Relaxed surfaces of LiAu4Ag11 (I4/mmm)

Miller indices refer to the conventional cell with roughly a = 8.2 Å, c = 8.2 Å. A slab's termination, or an adsorbate's site, needn't be the most stable one. Unless it was free, the lattice is the bulk crystal's, which may come from another functional.

A (111) slab (55 Ag, 20 Au and 5 Li atoms), relaxed in r2SCAN:
80
Lattice="11.575 0 0 5.7875 10.0246 0 0 0 23.9174" pbc="T T F"
Li 5.788 3.291 7.146
Ag 1.447 0.816 7.223
Ag 10.128 0.816 7.223
Ag 11.575 3.323 7.232
Ag 10.139 5.816 7.245
Ag 13.011 5.816 7.245
Au 5.788 8.336 7.238
Ag 8.685 8.329 7.239
Ag 14.465 8.329 7.239
Ag 4.33 0.792 7.267
Ag 7.245 0.792 7.267
Au 2.92 3.319 7.27
Au 8.656 3.319 7.27
Ag 4.342 5.838 7.262
Ag 7.233 5.838 7.262
Au 11.575 8.281 7.303
Au 11.575 1.64 9.646
Ag 2.889 1.654 9.61
Au 5.788 1.688 9.568
Ag 8.686 1.654 9.61
Ag 4.356 4.174 9.584
Ag 7.219 4.174 9.584
Ag 10.149 4.182 9.608
Ag 13.002 4.182 9.608
Ag 5.788 6.675 9.609
Au 8.728 6.674 9.626
Li 11.575 6.673 9.575
Au 14.422 6.674 9.626
Ag 7.231 9.183 9.612
Ag 10.132 9.172 9.625
Ag 13.018 9.172 9.625
Ag 15.919 9.183 9.612
Au 11.575 5.034 11.935
Li 0 0 11.959
Au 2.852 0 11.959
Ag 5.788 0 11.959
Au 8.723 0 11.959
Ag 4.354 2.506 11.959
Ag 7.221 2.506 11.959
Ag 10.138 2.494 11.965
Ag 13.012 2.494 11.965
Ag 2.894 5.013 11.959
Au 5.788 4.991 11.983
Ag 8.681 5.013 11.959
Ag 4.351 7.532 11.953
Ag 7.224 7.532 11.953
Ag 10.142 7.519 11.959
Ag 13.009 7.519 11.959
Ag 1.444 0.842 14.305
Ag 10.131 0.842 14.305
Ag 4.345 0.854 14.293
Ag 7.23 0.854 14.293
Au 2.941 3.351 14.292
Li 5.788 3.352 14.342
Au 8.634 3.351 14.292
Ag 11.575 3.35 14.308
Ag 4.361 5.843 14.31
Ag 7.214 5.843 14.31
Ag 10.144 5.851 14.333
Ag 13.007 5.851 14.333
Au 11.575 8.337 14.349
Au 5.788 8.385 14.271
Ag 8.677 8.371 14.307
Ag 14.474 8.371 14.307
Au 5.788 1.745 16.615
Au 8.707 6.707 16.648
Au 14.443 6.707 16.648
Ag 2.897 1.696 16.678
Ag 8.678 1.696 16.678
Au 11.575 1.689 16.679
Ag 4.351 4.209 16.672
Ag 7.224 4.209 16.672
Ag 10.13 4.187 16.656
Ag 13.02 4.187 16.656
Ag 5.788 6.703 16.686
Ag 7.234 9.209 16.695
Ag 10.118 9.233 16.651
Ag 13.032 9.233 16.651
Ag 15.916 9.209 16.695
Li 11.575 6.734 16.771

A (001) slab (33 Ag, 12 Au and 3 Li atoms), relaxed in r2SCAN with the first 16 atoms held:
48
Lattice="8.1848 0 0 0 8.1848 0 0 0 24.6376" pbc="T T F"
Ag 0 0 11.293
Ag 4.092 0 11.293
Au 2.075 2.075 11.293
Au 6.11 2.075 11.293
Ag 0 4.092 11.293
Li 4.092 4.092 11.293
Au 2.075 6.11 11.293
Au 6.11 6.11 11.293
Ag 2.032 0 13.345
Ag 6.153 0 13.345
Ag 0 2.032 13.345
Ag 4.092 2.061 13.333
Ag 2.061 4.092 13.333
Ag 6.124 4.092 13.333
Ag 4.092 6.124 13.333
Ag 0 6.153 13.345
Li 0 0 6.95
Ag 4.092 0 7.154
Ag 0 4.092 7.154
Ag 4.092 4.092 7.169
Au 2.057 2.057 7.263
Au 6.128 2.057 7.263
Au 2.057 6.128 7.263
Au 6.128 6.128 7.263
Ag 2.022 0 9.211
Ag 6.162 0 9.211
Ag 0 2.022 9.211
Ag 0 6.162 9.211
Ag 4.092 2.053 9.255
Ag 2.053 4.092 9.255
Ag 6.132 4.092 9.255
Ag 4.092 6.132 9.255
Li 0 0 15.387
Ag 4.092 0 15.399
Au 2.021 2.021 15.398
Au 6.164 2.021 15.398
Ag 0 4.092 15.399
Ag 4.092 4.092 15.38
Au 2.021 6.164 15.398
Au 6.164 6.164 15.398
Ag 2.011 0 17.399
Ag 6.174 0 17.399
Ag 0 2.011 17.399
Ag 4.092 2.054 17.395
Ag 2.054 4.092 17.395
Ag 6.131 4.092 17.395
Ag 4.092 6.131 17.395
Ag 0 6.174 17.399

A (100) slab (33 Ag, 12 Au and 3 Li atoms), relaxed in r2SCAN with the first 16 atoms held:
48
Lattice="8.1848 0 0 0 8.1852 0 0 0 24.6597" pbc="T T F"
Au 2.018 0 11.35
Au 6.167 0 11.35
Ag 0 2.04 11.336
Ag 4.092 2.052 11.306
Au 2.075 4.093 11.292
Au 6.11 4.093 11.292
Ag 0 6.145 11.336
Ag 4.092 6.133 11.306
Li 0 0 13.367
Ag 4.092 0 13.367
Ag 2.032 2.04 13.367
Ag 6.153 2.04 13.367
Ag 0 4.093 13.367
Ag 4.092 4.093 13.367
Ag 2.032 6.145 13.367
Ag 6.153 6.145 13.367
Ag 4.092 2.036 7.189
Ag 0 2.054 7.215
Ag 0 6.131 7.215
Ag 4.092 6.149 7.189
Au 2.033 0 7.283
Au 6.152 0 7.283
Au 2.131 4.093 7.325
Au 6.054 4.093 7.325
Li 4.092 4.093 9.233
Ag 0 0 9.277
Ag 4.092 0 9.259
Ag 2.062 2.049 9.268
Ag 6.123 2.049 9.268
Ag 0 4.093 9.251
Ag 2.062 6.136 9.268
Ag 6.123 6.136 9.268
Au 2.026 0 15.374
Au 6.158 0 15.374
Ag 0 2.057 15.383
Ag 0 6.128 15.383
Ag 4.092 2.058 15.453
Au 2.096 4.093 15.495
Au 6.089 4.093 15.495
Ag 4.092 6.127 15.453
Ag 0 0 17.42
Ag 4.092 0 17.446
Ag 2.008 2 17.413
Ag 6.177 2 17.413
Ag 0 4.093 17.444
Li 4.092 4.093 17.429
Ag 2.008 6.186 17.413
Ag 6.177 6.186 17.413

A (112) slab (44 Ag, 16 Au and 4 Li atoms), relaxed in r2SCAN with the first 24 atoms held:
64
Lattice="7.0884 0 0 0 11.575 0 0 0 26.9298" pbc="T T F"
Ag 0.012 1.437 11.378
Ag 0.005 4.351 11.388
Ag 0.005 7.224 11.388
Ag 0.012 10.138 11.378
Au 4.692 0 12.189
Ag 4.725 2.894 12.212
Au 4.758 5.788 12.236
Ag 4.725 8.681 12.212
Ag 2.357 1.437 13.037
Ag 2.35 4.351 13.047
Ag 2.35 7.224 13.047
Ag 2.357 10.138 13.037
Ag 0 0 13.883
Au 0 2.934 13.883
Li 0 5.788 13.883
Au 0 8.641 13.883
Ag 4.73 1.437 14.729
Ag 4.737 4.351 14.719
Ag 4.737 7.224 14.719
Ag 4.73 10.138 14.729
Au 2.329 5.788 15.53
Au 2.395 0 15.577
Ag 2.362 2.894 15.554
Ag 2.362 8.681 15.554
Li 5.002 5.788 7.175
Ag 4.73 0 7.306
Au 4.64 2.871 7.371
Au 4.64 8.704 7.371
Ag 2.344 1.413 8.043
Ag 2.344 10.162 8.043
Ag 2.387 4.372 8.053
Ag 2.387 7.203 8.053
Ag 0.024 2.898 8.765
Au 0.057 5.788 8.835
Ag 0.024 8.677 8.765
Au 0.063 0 8.858
Ag 4.775 4.379 9.698
Ag 4.775 7.197 9.698
Ag 4.75 1.428 9.753
Ag 4.75 10.147 9.753
Li 2.361 0 10.512
Au 2.353 2.853 10.548
Au 2.353 8.722 10.548
Ag 2.392 5.788 10.559
Ag 7.087 1.449 16.377
Ag 0.002 4.341 16.378
Ag 0.002 7.234 16.378
Ag 7.087 10.126 16.377
Li 4.708 0 17.204
Au 4.671 2.855 17.195
Ag 4.684 5.788 17.182
Au 4.671 8.72 17.195
Ag 2.351 1.435 18.128
Ag 2.351 4.338 18.148
Ag 2.351 7.237 18.148
Ag 2.351 10.14 18.128
Au 0.003 0 18.853
Ag 0.019 2.888 18.897
Au 0.034 5.788 18.883
Ag 0.019 8.687 18.897
Ag 4.77 1.405 19.576
Ag 4.791 4.347 19.595
Ag 4.791 7.228 19.595
Ag 4.77 10.17 19.576
